Relaxed surfaces of Al3Te5 (P21)

Miller indices refer to the conventional cell with roughly a = 4.2 Å, b = 38.1 Å, c = 7.2 Å, beta = 106.0°. A slab's termination, or an adsorbate's site, needn't be the most stable one. Unless it was free, the lattice is the bulk crystal's, which may come from another functional.

A (010) slab (12 Al and 20 Te atoms), relaxed in r2SCAN with the first 22 atoms held:
32
Lattice="4.1909 0 0 -1.9883 6.954 0 0 0 49.8521" pbc="T T F"
Al 0.382 5.427 12.488
Te 2.46 0.996 12.909
Te 0.55 3.978 14.586
Te -0.466 6.014 16.191
Te -0.408 2.036 17.838
Al -0.313 4.555 18.284
Te 1.797 5.325 19.879
Al 3.816 1.106 20.2
Te 1.724 1.422 21.819
Al 1.765 4.04 22.322
Te -0.331 4.687 23.666
Te 1.803 1.68 26.186
Al 3.899 1.015 27.517
Te 1.873 5.346 27.98
Al -0.226 5.029 29.601
Te -0.26 2.299 29.954
Al 1.821 1.527 31.543
Te -0.257 5.958 31.965
Te 1.653 2.976 33.641
Te 2.668 0.94 35.247
Te 2.611 4.918 36.893
Al 2.515 2.399 37.34
Te 0.399 5.307 7.113
Al -1.698 5.94 8.456
Te 0.328 1.607 8.933
Al 2.426 1.928 10.548
Te 2.461 4.655 10.894
Te 0.404 1.628 38.931
Al -1.614 5.851 39.256
Te 0.478 5.532 40.872
Al 0.438 2.914 41.368
Te 2.534 2.288 42.715

A (001) slab (24 Al and 40 Te atoms), relaxed in r2SCAN:
64
Lattice="4.1909 0 0 0 38.1114 0 0 0 32.0187" pbc="T T F"
Te 0.097 18.484 7.307
Al 2.192 17.065 8.068
Te 2.193 14.553 8.19
Al 0.108 19.153 9.939
Te 2.19 11.214 10.139
Te 2.2 24.84 10.388
Te 0.101 7.631 10.556
Te 2.204 20.493 10.626
Al 2.19 15.072 10.695
Al 0.105 26.28 11.105
Te 2.199 3.906 11.213
Te 0.104 28.789 11.246
Te 0.096 16.73 11.323
Al 2.197 8.964 11.541
Al 0.103 5.266 11.821
Te 2.185 12.962 12.23
Al 2.203 24.127 13.009
Te 0.11 32.105 13.201
Te 2.21 35.676 13.595
Te 0.108 22.785 13.677
Al 0.107 28.247 13.748
Te 2.201 9.533 14.065
Al 0.097 17.184 14.086
Te 0.115 1.275 14.181
Te 2.202 26.588 14.369
Te 0.105 5.547 14.532
Te 2.193 18.764 14.464
Al 0.114 34.356 14.594
Al 2.211 38.046 14.832
Al 2.2 7.125 14.887
Te 0.097 14.772 14.892
Te 0.108 30.356 15.291
Te 0.107 11.3 16.727
Al 2.205 26.181 17.132
Te 0.117 33.828 17.127
Al 2.194 18.991 17.186
Al 0.1 15.3 17.424
Te 0.11 24.602 17.486
Te 2.203 7.533 17.65
Te 2.212 37.82 17.555
Te 0.099 20.331 17.838
Al 0.117 36.24 17.933
Te 2.204 28.589 17.954
Te 0.106 3.729 18.342
Al 0.108 9.191 18.271
Te 2.195 16.62 18.424
Te 0.104 13.049 18.818
Al 2.202 5.071 19.01
Te 2.22 32.018 19.788
Al 0.111 24.322 20.198
Al 2.208 28.02 20.477
Te 0.118 35.786 20.696
Te 0.11 9.734 20.773
Te 2.206 22.962 20.805
Al 0.109 7.224 20.913
Al 2.215 34.127 21.324
Te 2.201 1.437 21.392
Te 0.113 26.686 21.463
Te 2.205 5.784 21.631
Te 2.215 30.269 21.88
Al 0.106 0.098 22.08
Te 2.212 33.608 23.828
Al 2.213 36.121 23.951
Te 0.118 37.54 24.711

A (001) slab (24 Al and 40 Te atoms), relaxed in r2SCAN:
64
Lattice="4.1909 0 0 0 38.1114 0 0 0 32.0187" pbc="T T F"
Te 0.074 18.5 7.273
Al 2.169 17.047 7.954
Te 2.169 14.547 8.116
Al 0.078 19.133 9.917
Te 2.205 11.214 10.04
Te 0.115 7.626 10.466
Te 2.169 24.833 10.489
Al 2.177 15.06 10.63
Te 2.174 20.488 10.565
Al 0.073 26.327 11.048
Te 2.214 3.889 11.137
Te 0.082 16.718 11.276
Te 0.073 28.808 11.313
Al 2.21 8.975 11.44
Al 0.119 5.261 11.722
Te 2.18 12.959 12.146
Al 2.173 24.169 13.143
Te 0.113 32.101 13.238
Te 2.21 35.669 13.636
Te 0.078 22.808 13.742
Al 0.081 28.257 13.828
Te 2.218 9.543 13.964
Al 0.091 17.16 14.053
Te 0.117 1.277 14.239
Te 0.125 5.551 14.441
Te 2.187 18.745 14.418
Te 2.177 26.605 14.47
Al 0.114 34.34 14.633
Al 2.221 7.137 14.761
Te 0.093 14.754 14.854
Al 2.212 38.035 14.873
Te 0.083 30.354 15.345
Te 0.131 11.298 16.674
Al 2.193 18.979 17.146
Te 0.121 33.809 17.164
Al 2.184 26.193 17.258
Al 0.101 15.284 17.386
Te 2.228 7.549 17.549
Te 0.089 24.607 17.578
Te 2.219 37.8 17.601
Te 0.097 20.332 17.78
Al 0.124 36.215 17.966
Te 2.187 28.599 18.055
Al 0.134 9.202 18.19
Te 0.137 3.752 18.277
Te 2.196 16.613 18.383
Te 0.101 13.045 18.781
Al 2.232 5.113 18.876
Te 2.225 32.015 19.872
Al 0.096 24.317 20.297
Al 2.195 28.031 20.579
Te 0.141 9.752 20.706
Te 0.132 35.774 20.743
Te 2.191 22.945 20.882
Al 0.141 7.271 20.97
Al 2.228 34.116 21.389
Te 2.231 1.432 21.454
Te 2.236 5.777 21.53
Te 0.099 26.682 21.553
Te 2.2 30.27 21.978
Al 0.136 0.077 22.102
Te 2.236 33.603 23.903
Al 2.236 36.103 24.065
Te 0.14 37.556 24.746

A (011) slab (24 Al and 40 Te atoms), relaxed in r2SCAN with the first 33 atoms held:
64
Lattice="4.1909 0 0 -1.9883 38.7407 0 0 0 30.4812" pbc="T T F"
Al 1.765 24.582 11.692
Te 0.405 7.806 12.302
Te 1.797 27.216 12.518
Te -0.466 30.968 12.533
Te -0.331 23.375 12.569
Te 1.653 13.255 12.677
Al 2.515 9.513 12.773
Te 2.534 4.195 13.61
Te -1.659 38.574 13.736
Te 0.472 34.543 13.849
Al 0.438 5.634 14.005
Al -0.226 17.599 13.971
Te 1.873 19.25 13.992
Al 0.44 37.036 14.339
Te 2.611 10.405 15.171
Te -0.257 15.44 15.309
Al 1.828 27.391 15.266
Te 1.795 29.882 15.757
Te -0.264 25.854 15.867
Te 0.478 6.598 16.49
Al 2.577 8.248 16.51
Al 1.911 20.176 16.49
Te -0.185 21.605 16.904
Te 0.399 2.256 17.02
Te -1.438 33.43 17.083
Te 0.474 37.179 17.087
Al -0.168 16.307 17.716
Te 0.68 12.559 17.803
Al 2.494 1.066 17.913
Al -1.606 35.754 18.132
Te 1.943 18.01 18.191
Al 1.89 29.895 18.315
Al -0.223 25.83 18.533
Te -0.295 17.994 7.069
Al 1.8 16.669 7.966
Te 1.836 14.211 8.454
Te -0.273 28.698 8.901
Te 1.774 24.646 8.955
Al -0.321 26.219 9.16
Al -0.277 19.025 9.59
Te 1.817 20.473 9.997
Te 2.28 35.938 10.109
Te 2.278 0.971 10.21
Te -0.11 32.348 10.208
Te 2.155 11.259 10.88
Al 1.806 15.09 10.862
Al -1.806 38.456 11.012
Te -0.275 16.809 11.287
Al 0.169 34.769 11.295
Al -0.302 28.633 11.47
Te 2.607 8.989 19.2
Te -0.206 28.513 19.345
Te 1.872 24.603 19.361
Te 1.774 32.25 19.376
Al 0.526 10.718 19.615
Te 0.179 14.55 19.604
Te 0.498 5.285 20.505
Al -1.558 38.238 20.583
Te 2.525 1.095 20.654
Te -1.592 35.761 20.72
Al 2.593 6.747 20.886
Te 0.502 11.585 22.027
Al 0.531 9.121 22.492
Te 2.626 7.793 23.393

A (011) slab (24 Al and 40 Te atoms), relaxed in r2SCAN with the first 33 atoms held:
64
Lattice="4.1909 0 0 -1.9883 38.7407 0 0 0 30.4812" pbc="T T F"
Al 1.765 24.582 11.692
Te 0.405 7.806 12.302
Te 1.797 27.216 12.518
Te -0.466 30.968 12.533
Te -0.331 23.375 12.569
Te 1.653 13.255 12.677
Al 2.515 9.513 12.773
Te 2.534 4.195 13.61
Te -1.659 38.574 13.736
Te 0.472 34.543 13.849
Al 0.438 5.634 14.005
Al -0.226 17.599 13.971
Te 1.873 19.25 13.992
Al 0.44 37.036 14.339
Te 2.611 10.405 15.171
Te -0.257 15.44 15.309
Al 1.828 27.391 15.266
Te 1.795 29.882 15.757
Te -0.264 25.854 15.867
Te 0.478 6.598 16.49
Al 2.577 8.248 16.51
Al 1.911 20.176 16.49
Te -0.185 21.605 16.904
Te 0.399 2.256 17.02
Te -1.438 33.43 17.083
Te 0.474 37.179 17.087
Al -0.168 16.307 17.716
Te 0.68 12.559 17.803
Al 2.494 1.066 17.913
Al -1.606 35.754 18.132
Te 1.943 18.01 18.191
Al 1.89 29.895 18.315
Al -0.223 25.83 18.533
Te -0.311 17.958 7.076
Al 1.784 16.563 7.843
Te 1.799 14.151 8.457
Te -0.29 28.7 8.904
Te 1.764 24.644 8.956
Al -0.332 26.225 9.118
Al -0.288 18.983 9.612
Te 1.806 20.435 9.948
Te -1.841 35.913 10.107
Te 2.317 0.95 10.204
Te 0.09 32.314 10.212
Te 2.412 11.296 10.901
Al 1.793 15.06 10.87
Al -1.768 38.432 11.007
Te -0.283 16.786 11.283
Al 0.243 34.735 11.279
Al -0.306 28.646 11.481
Te 2.617 9.011 19.202
Te 1.872 24.613 19.378
Te -0.206 28.516 19.352
Te 1.947 32.237 19.426
Al 0.54 10.745 19.611
Te -0.03 14.522 19.589
Te 0.517 5.323 20.526
Al -1.571 38.264 20.552
Te 2.512 1.109 20.66
Te -1.598 35.785 20.716
Al 2.611 6.785 20.86
Te 0.523 11.635 22.028
Al 0.541 9.208 22.597
Te 2.636 7.819 23.385

A (021) slab (24 Al and 40 Te atoms), relaxed in r2SCAN with the first 40 atoms held:
64
Lattice="4.1909 0 0 0.2142 40.5698 0 0 0 31.9212" pbc="T T F"
Te 3.931 16.4 11.478
Te 2.668 10.962 12.015
Te 2.388 0.675 12.981
Te 1.653 13.168 13.377
Al 1.828 27.537 13.545
Te 1.795 30.076 13.609
Te 1.873 19.299 13.663
Te 0.474 37.492 13.69
Te 0.405 7.733 13.926
Al 3.965 17.667 13.92
Al 2.515 9.495 14.103
Al 0.506 40.222 14.061
Te 2.753 33.796 14.318
Te 3.927 26.124 14.397
Al 2.584 36.264 14.961
Te 3.933 15.765 15.604
Te 2.534 4.395 15.825
Al 0.438 5.879 15.972
Al 1.911 20.633 15.968
Te 4.006 22.111 16.136
Al 1.89 30.519 16.129
Te 2.611 10.779 16.316
Te 0.33 0.116 16.684
Te 1.737 32.986 16.782
Al 3.967 26.55 17.029
Te 4 29.285 17.399
Te 2.674 36.733 17.476
Al 2.643 39.272 17.538
Al 4.023 17.026 17.829
Al 2.577 8.878 18
Te 1.943 18.784 18.01
Te 1.871 25.509 18.097
Te 0.478 7.249 18.259
Te 0.68 13.346 18.547
Te 0.399 3.059 19.513
Te 3.855 15.552 19.91
Al 4.031 29.921 20.078
Te 3.997 32.46 20.142
Te 2.677 39.876 20.223
Te 2.608 10.117 20.459
Te 3.881 16.835 7.144
Al 1.785 15.5 8.004
Te 1.813 13.287 9.115
Te 1.816 19.757 9.441
Al 3.913 18.281 9.483
Al 1.812 14.63 11.325
Al 2.493 2.048 20.576
Al 0.536 11.888 20.61
Te 0.506 36.114 20.7
Te 1.948 28.549 20.96
Al 0.581 38.593 21.42
Al 2.621 8.219 22.448
Te 0.527 6.731 22.469
Al 4.255 32.663 22.699
Te 0.534 13.222 22.824
Al 0.414 0.87 23.339
Te 2.508 2.462 23.295
Te 0.29 35.248 23.283
Al 2.061 29.104 23.622
Al 0.563 10.985 23.893
Te 0.607 39.022 23.96
Te 2.147 31.739 24.081
Te 4.155 27.995 24.62
Te 2.658 9.667 24.782

A (021) slab (24 Al and 40 Te atoms), relaxed in r2SCAN with the first 40 atoms held:
64
Lattice="4.1909 0 0 0.2142 40.5698 0 0 0 31.9212" pbc="T T F"
Te 3.931 16.4 11.478
Te 2.668 10.962 12.015
Te 2.388 0.675 12.981
Te 1.653 13.168 13.377
Al 1.828 27.537 13.545
Te 1.795 30.076 13.609
Te 1.873 19.299 13.663
Te 0.474 37.492 13.69
Te 0.405 7.733 13.926
Al 3.965 17.667 13.92
Al 2.515 9.495 14.103
Al 0.506 40.222 14.061
Te 2.753 33.796 14.318
Te 3.927 26.124 14.397
Al 2.584 36.264 14.961
Te 3.933 15.765 15.604
Te 2.534 4.395 15.825
Al 0.438 5.879 15.972
Al 1.911 20.633 15.968
Te 4.006 22.111 16.136
Al 1.89 30.519 16.129
Te 2.611 10.779 16.316
Te 0.33 0.116 16.684
Te 1.737 32.986 16.782
Al 3.967 26.55 17.029
Te 4 29.285 17.399
Te 2.674 36.733 17.476
Al 2.643 39.272 17.538
Al 4.023 17.026 17.829
Al 2.577 8.878 18
Te 1.943 18.784 18.01
Te 1.871 25.509 18.097
Te 0.478 7.249 18.259
Te 0.68 13.346 18.547
Te 0.399 3.059 19.513
Te 3.855 15.552 19.91
Al 4.031 29.921 20.078
Te 3.997 32.46 20.142
Te 2.677 39.876 20.223
Te 2.608 10.117 20.459
Te 3.907 16.851 7.127
Al 1.81 15.533 8.011
Te 1.827 13.306 9.102
Al 3.929 18.286 9.474
Te 1.833 19.768 9.454
Al 1.815 14.63 11.321
Al 2.493 2.041 20.564
Al 0.533 11.889 20.614
Te 0.557 36.112 20.706
Te 1.946 28.551 20.967
Al 0.585 38.585 21.417
Te 0.514 6.723 22.453
Al 2.608 8.216 22.457
Al 4.217 32.686 22.702
Te 0.521 13.206 22.834
Te 2.511 2.454 23.285
Te 0.191 35.268 23.287
Al 0.417 0.867 23.389
Al 2.041 29.121 23.628
Al 0.54 10.958 23.886
Te 0.612 39.013 23.963
Te 2.11 31.759 24.082
Te 4.135 28.018 24.636
Te 2.634 9.653 24.795
